Relaxed structures: P3121 Te(10-10) on P63/mmc WSe2(0001)

3 cells of Te(10-10) on 8 of WSe2(0001), with [0001] along [1-100]; the film is strained by −1.5% and −4.0% in the plane and +4.5% along its normal. The learned potential PET-MAD placed the film on the substrate, for up to three pairs of terminations. DFT then relaxed up to 6 Å on each side of the interface, with the rest of the substrate held and the rest of the film rigid, and the same atoms of each slab alone.

The interface (Se64Te54W32), relaxed in r2SCAN+rVV10:
150
Lattice="0 5.7146 0 -13.1973 0 0 0 0 64" pbc="T T F"
Se -11.541 0.946 7.548
Se -8.242 0.946 7.548
Se -4.942 0.946 7.548
Se -1.643 0.946 7.548
Se -13.191 3.803 7.548
Se -9.892 3.803 7.548
Se -6.592 3.803 7.548
Se -3.293 3.803 7.548
W -13.194 1.898 9.211
W -9.894 1.898 9.211
W -6.595 1.898 9.211
W -3.296 1.898 9.211
W -11.544 4.755 9.211
W -8.245 4.755 9.211
W -4.945 4.755 9.211
W -1.646 4.755 9.211
Se -11.544 0.945 10.872
Se -8.245 0.945 10.872
Se -4.945 0.945 10.872
Se -1.646 0.945 10.872
Se -13.193 3.803 10.872
Se -9.894 3.803 10.872
Se -6.595 3.803 10.872
Se -3.296 3.803 10.872
Se -9.898 1.905 14.188
Se -6.599 1.905 14.188
Se -3.299 1.905 14.188
Se 0 1.905 14.188
Se -11.548 4.762 14.188
Se -8.248 4.762 14.188
Se -4.949 4.762 14.188
Se -1.65 4.762 14.188
W -11.548 0.952 15.854
W -8.248 0.952 15.854
W -4.949 0.952 15.854
W -1.65 0.952 15.854
W -9.898 3.81 15.854
W -6.599 3.81 15.854
W -3.299 3.81 15.854
W 0 3.81 15.854
Se -9.898 1.905 17.52
Se -6.599 1.905 17.52
Se -3.299 1.905 17.52
Se 0 1.905 17.52
Se -11.548 4.762 17.52
Se -8.248 4.762 17.52
Se -4.949 4.762 17.52
Se -1.65 4.762 17.52
Se -11.548 0.952 20.73
Se -8.248 0.952 20.73
Se -4.949 0.952 20.73
Se -1.65 0.952 20.73
Se -9.898 3.81 20.73
Se -6.599 3.81 20.73
Se -3.299 3.81 20.73
Se 0 3.81 20.73
W -9.898 1.905 22.396
W -6.599 1.905 22.396
W -3.299 1.905 22.396
W 0 1.905 22.396
W -11.548 4.762 22.396
W -8.248 4.762 22.396
W -4.949 4.762 22.396
W -1.65 4.762 22.396
Se -11.548 0.952 24.062
Se -8.248 0.952 24.062
Se -4.949 0.952 24.062
Se -1.65 0.952 24.062
Se -9.898 3.81 24.062
Se -6.599 3.81 24.062
Se -3.299 3.81 24.062
Se 0 3.81 24.062
Se -9.911 1.932 27.367
Se -6.611 1.929 27.361
Se -3.309 1.918 27.357
Se -0.011 1.921 27.363
Se -11.56 4.788 27.36
Se -8.262 4.793 27.356
Se -4.96 4.785 27.351
Se -1.659 4.781 27.357
W -11.561 0.973 29.034
W -8.26 0.976 29.03
W -4.959 0.97 29.026
W -1.662 0.968 29.03
W -9.909 3.844 29.026
W -6.611 3.841 29.019
W -3.313 3.825 29.015
W -0.011 3.828 29.024
Se -9.908 1.942 30.687
Se -6.609 1.94 30.683
Se -3.314 1.925 30.694
Se -0.013 1.926 30.698
Se -11.564 4.78 30.698
Se -8.255 4.788 30.699
Se -4.955 4.777 30.686
Se -1.667 4.768 30.684
Te -10.403 0.721 33.929
Te -6.034 0.74 33.965
Te -1.611 0.767 33.951
Te -13.054 2.73 34.938
Te -8.665 2.702 34.921
Te -4.265 2.714 34.922
Te -10.467 4.61 36.026
Te -6.075 4.604 36.042
Te -1.676 4.622 36.024
Te -12.694 0.92 37.986
Te -8.297 0.92 37.985
Te -3.899 0.918 37.983
Te -10.914 2.867 39.04
Te -6.515 2.867 39.04
Te -2.116 2.867 39.04
Te -12.71 4.778 40.107
Te -8.311 4.778 40.107
Te -3.912 4.778 40.107
Te -10.523 0.956 42.02
Te -6.124 0.956 42.02
Te -1.724 0.956 42.02
Te -13.114 2.867 43.082
Te -8.715 2.867 43.082
Te -4.316 2.867 43.082
Te -10.511 4.778 44.15
Te -6.112 4.778 44.15
Te -1.712 4.778 44.15
Te -12.722 0.956 46.062
Te -8.323 0.956 46.062
Te -3.924 0.956 46.062
Te -10.914 2.867 47.124
Te -6.515 2.867 47.124
Te -2.116 2.867 47.124
Te -12.71 4.778 48.192
Te -8.311 4.778 48.192
Te -3.912 4.778 48.192
Te -10.523 0.956 50.104
Te -6.124 0.956 50.104
Te -1.724 0.956 50.104
Te -13.114 2.867 51.167
Te -8.715 2.867 51.167
Te -4.316 2.867 51.167
Te -10.49 4.819 52.234
Te -6.091 4.819 52.234
Te -1.692 4.819 52.234
Te -12.664 1.189 54.258
Te -8.265 1.189 54.258
Te -3.866 1.189 54.258
Te -10.865 3.11 55.398
Te -6.466 3.11 55.398
Te -2.067 3.11 55.398
Te -12.612 5.064 56.376
Te -8.213 5.064 56.376
Te -3.814 5.064 56.376

The strained slab of P3121 Te(10-10) alone (Te54), relaxed in r2SCAN+rVV10:
54
Lattice="0 5.7146 0 -13.1973 0 0 0 0 35.84" pbc="T T F"
Te -10.435 0.742 6.698
Te -6.036 0.742 6.698
Te -1.637 0.742 6.698
Te -13.086 2.7 7.699
Te -8.687 2.7 7.699
Te -4.287 2.7 7.699
Te -10.484 4.616 8.782
Te -6.085 4.616 8.782
Te -1.686 4.616 8.782
Te -12.711 0.952 10.796
Te -8.312 0.952 10.796
Te -3.913 0.952 10.796
Te -10.941 2.91 11.856
Te -6.542 2.91 11.856
Te -2.143 2.91 11.856
Te -12.737 4.822 12.923
Te -8.338 4.822 12.923
Te -3.939 4.822 12.923
Te -10.55 1 14.836
Te -6.151 1 14.836
Te -1.752 1 14.836
Te -13.141 2.91 15.898
Te -8.742 2.91 15.898
Te -4.343 2.91 15.898
Te -10.538 4.822 16.965
Te -6.139 4.822 16.965
Te -1.74 4.822 16.965
Te -12.749 1 18.878
Te -8.35 1 18.878
Te -3.951 1 18.878
Te -10.941 2.91 19.94
Te -6.542 2.91 19.94
Te -2.143 2.91 19.94
Te -12.737 4.822 21.008
Te -8.338 4.822 21.008
Te -3.939 4.822 21.008
Te -10.55 1 22.92
Te -6.151 1 22.92
Te -1.752 1 22.92
Te -13.141 2.91 23.983
Te -8.742 2.91 23.983
Te -4.343 2.91 23.983
Te -10.517 4.862 25.05
Te -6.118 4.862 25.05
Te -1.719 4.862 25.05
Te -12.691 1.232 27.075
Te -8.292 1.232 27.075
Te -3.893 1.232 27.075
Te -10.893 3.153 28.214
Te -6.493 3.153 28.214
Te -2.094 3.153 28.214
Te -12.639 5.107 29.192
Te -8.24 5.107 29.192
Te -3.841 5.107 29.192
